Relaxed point defects in GeNaSe5Sr5 (Cm)

Each is one defect in a periodic cell, named by the atoms that it adds and removes. Nearby atoms may have rearranged, and its site needn't be the most stable one. Unless it was free, the lattice is the bulk crystal's, which may come from another functional.

One Se vacancy (Ge12Na12Se59Sr60), relaxed in r2SCAN:
143
Lattice="0 13.2517 0 11.4766 -19.8776 0.006 2.5326 0 -28.5566" pbc="T T T"
Na 12.567 -17.043 -27.476
Na 13.377 -13.409 -27.475
Na 8.602 -10.531 -27.513
Na 12.464 -9.367 -27.512
Na 9.522 -6.605 -27.511
Na 4.8 -3.92 -27.523
Na 8.639 -2.714 -27.52
Na 5.673 0.008 -27.52
Na 4.641 3.949 -27.48
Ge 10.217 -13.256 -26.885
Ge 6.363 -6.638 -26.886
Ge 2.545 0.017 -26.888
Se 10.197 -8.835 -25.938
Se 10.256 -4.387 -25.934
Se 6.371 -2.209 -25.933
Se 6.316 2.246 -25.936
Se 2.542 8.769 -25.939
Sr 11.444 -15.454 -24.295
Sr 11.474 -11.033 -24.323
Sr 7.654 -8.841 -24.325
Sr 11.462 -6.629 -24.324
Sr 7.676 -4.399 -24.336
Sr 3.821 -2.243 -24.338
Sr 7.615 0.017 -24.337
Sr 3.829 2.182 -24.299
Sr 3.839 6.647 -24.299
Se 12.763 -17.664 -22.503
Se 12.741 -13.269 -22.503
Se 8.927 -11.064 -22.485
Se 12.761 -8.818 -22.483
Se 8.899 -6.621 -22.485
Se 5.113 -4.446 -22.492
Se 8.936 -2.178 -22.49
Se 5.06 -0.001 -22.492
Se 5.082 4.431 -22.507
Sr 10.196 -13.247 -20.663
Sr 10.194 -8.834 -20.684
Sr 6.372 -6.629 -20.665
Sr 10.192 -4.416 -20.679
Sr 6.369 -2.208 -20.684
Sr 2.539 -0.001 -20.667
Sr 6.369 2.206 -20.681
Sr 2.543 4.417 -20.672
Sr 2.546 8.836 -20.683
Se 3.821 -2.212 -18.851
Se 11.47 -15.463 -18.845
Se 11.474 -11.04 -18.847
Se 7.643 -8.84 -18.849
Se 11.463 -6.623 -18.847
Se 7.644 -4.412 -18.849
Se 7.638 -0.001 -18.849
Se 3.819 2.211 -18.849
Se 3.814 6.626 -18.849
Sr 12.742 -17.669 -17.025
Sr 12.743 -13.251 -17.025
Sr 8.918 -11.044 -17.029
Sr 12.743 -8.834 -17.027
Sr 8.916 -6.626 -17.029
Sr 5.092 -4.417 -17.03
Sr 8.916 -2.208 -17.028
Sr 5.092 -0.001 -17.03
Sr 5.092 4.417 -17.029
Se 10.191 -13.252 -15.201
Se 10.191 -8.835 -15.202
Se 6.366 -6.626 -15.203
Se 10.191 -4.417 -15.201
Se 6.366 -2.209 -15.202
Se 2.541 0 -15.205
Se 6.366 2.208 -15.203
Se 2.54 4.417 -15.204
Se 2.54 8.836 -15.205
Sr 11.465 -15.46 -13.381
Sr 11.466 -11.043 -13.381
Sr 7.64 -8.835 -13.383
Sr 11.465 -6.626 -13.381
Sr 7.64 -4.417 -13.382
Sr 3.814 -2.209 -13.384
Sr 7.64 0 -13.383
Sr 3.815 2.209 -13.384
Sr 3.815 6.626 -13.385
Se 8.914 -11.044 -11.555
Se 8.916 -6.626 -11.555
Se 5.088 -4.419 -11.557
Se 8.914 -2.207 -11.555
Se 5.09 0 -11.557
Se 1.262 2.207 -11.56
Se 5.088 4.419 -11.557
Se 1.265 6.626 -11.56
Se 1.262 11.045 -11.559
Sr 10.192 -13.252 -9.735
Sr 10.186 -8.838 -9.735
Sr 6.367 -6.626 -9.737
Sr 10.187 -4.414 -9.735
Sr 6.362 -2.212 -9.737
Sr 2.541 0.001 -9.739
Sr 6.361 2.212 -9.737
Sr 2.535 4.414 -9.74
Sr 2.535 8.837 -9.739
Se 11.463 -15.461 -7.913
Se 11.462 -11.043 -7.912
Se 7.637 -8.835 -7.912
Se 11.463 -6.625 -7.898
Se 7.638 -4.417 -7.914
Se 3.811 -2.209 -7.917
Se 7.637 -0.001 -7.9
Se 3.811 2.209 -7.916
Se 3.811 6.626 -7.903
Sr 8.908 -11.052 -6.09
Sr 8.921 -6.624 -6.091
Sr 5.082 -4.424 -6.095
Sr 8.91 -2.203 -6.088
Sr 5.094 0 -6.095
Sr 1.255 2.205 -6.092
Sr 5.079 4.424 -6.093
Sr 1.266 6.623 -6.092
Sr 1.256 11.05 -6.097
Se 10.276 -13.252 -4.254
Se 6.455 -6.624 -4.256
Se 10.14 -4.34 -4.251
Se 6.311 -2.288 -4.256
Se 2.628 -0.001 -4.262
Se 6.31 2.289 -4.252
Se 2.489 4.34 -4.255
Se 2.487 8.915 -4.259
Se 10.139 -8.917 -4.25
Na 11.467 -6.629 -3.044
Na 7.633 -0.002 -3.046
Na 3.813 6.631 -3.048
Sr 7.629 -8.835 -2.464
Sr 7.638 -4.41 -2.45
Sr 3.804 -2.209 -2.455
Sr 3.796 2.212 -2.451
Sr 11.458 -15.461 -2.414
Sr 11.458 -11.053 -2.448
Ge 8.423 -11.963 -0.411
Ge 9.996 -6.613 -0.402
Ge 4.616 -5.319 -0.41
Ge 8.427 -1.303 -0.42
Ge 6.144 0.019 -0.403
Ge 0.761 1.314 -0.424
Ge 4.576 5.325 -0.412
Ge 2.328 6.615 -0.416
Ge 0.758 11.927 -0.412
